Relaxed crystal structures

CuTe2 (C2/m), relaxed in r2SCAN+rVV10:
{"group": "C2/m", "cell": {"a": 7.041, "b": 4.024, "c": 5.059, "beta": 90.95}, "sites": [["Cu", "2a", 0, 0, 0], ["Te", "4i", 0.698, 0, 0.2723]]}
